LaRhPdP2 (P4/nmm)

The starting structure is a guess, made by putting other elements into another crystal's structure, and relaxing or resizing it with learned potentials.

Our DFT code relaxed the cell in r2SCAN, with our DFT code's soft PAW datasets, plane waves to 500 eV, Gaussian smearing of 0.1 eV. That geometry also served for the hybrid HSE06 (our DFT code). A copy was also relaxed with PBEsol (our DFT code).

Computing times, on virtual CPUs of a shared AMD EPYC server
Method | k-points | One run
r2SCAN (our DFT code) | 7×7×3 | 36 s on 1 CPU
r2SCAN (GPAW) | 7×7×3 | not given
PBEsol (our DFT code) | 7×7×3 | 18 s on 1 CPU
OFR2 (VASP) | 7×7×3 | not given
r2SCAN+SOC (our DFT code) | 7×7×3 | 2.1 min on 1 CPU
TM (VASP) | 7×7×3 | not given
HSE06 (our DFT code) | 7×7×3 | 67 s on 4 CPUs
One run is the wall time to compute the 10-atom cell from scratch, at fixed geometry with those k-points, plus any analysis of its bands, orbitals and charges, which differs between methods.

The formation energy's elemental references include orthorhombic P. HSE06 tends to make a metal's bands too wide and its moments too large, so a GGA is often nearer to measurement. The density of states is a broadened average over interpolated bands, and can be 20% or more from the value at the Fermi level itself.

The crystal is tetragonal (P4/nmm). Its primitive cell in JSON:
{"lattice_angstrom": [[4.2742, 0.0, 0.0], [0.0, 4.2742, 0.0], [0.0, 0.0, 9.562]], "species": ["P", "P", "P", "P", "Rh", "Rh", "Pd", "Pd", "La", "La"], "fractional": [[0.0, 0.0, 0.5], [0.5, 0.5, 0.5], [0.5, 0.0, 0.8568], [0.0, 0.5, 0.1432], [0.5, 0.0, 0.6053], [0.0, 0.5, 0.3947], [0.0, 0.0, 0.0], [0.5, 0.5, 0.0], [0.5, 0.0, 0.2548], [0.0, 0.5, 0.7452]]}

Formation energy (eV/atom): r2SCAN gives −1.212, PBEsol gives −1.188
Volume per atom (Å³): r2SCAN gives 17.47, PBEsol gives 16.93
Bulk modulus (GPa): PBEsol gives 157
Density of states at E_F (states/eV per atom): r2SCAN gives 0.37, HSE06 gives 0.28, PBEsol gives 0.38
Shear modulus (GPa): PBEsol gives 71
Debye temperature from elasticity (K): PBEsol gives 386

It has no band gap in r2SCAN. It has none in HSE06 either. The machine-learned potential PET-OMAD-S disagrees on the shear modulus, giving 52 GPa.

At 0 K, PBEsol finds no imaginary vibration at the zone centre.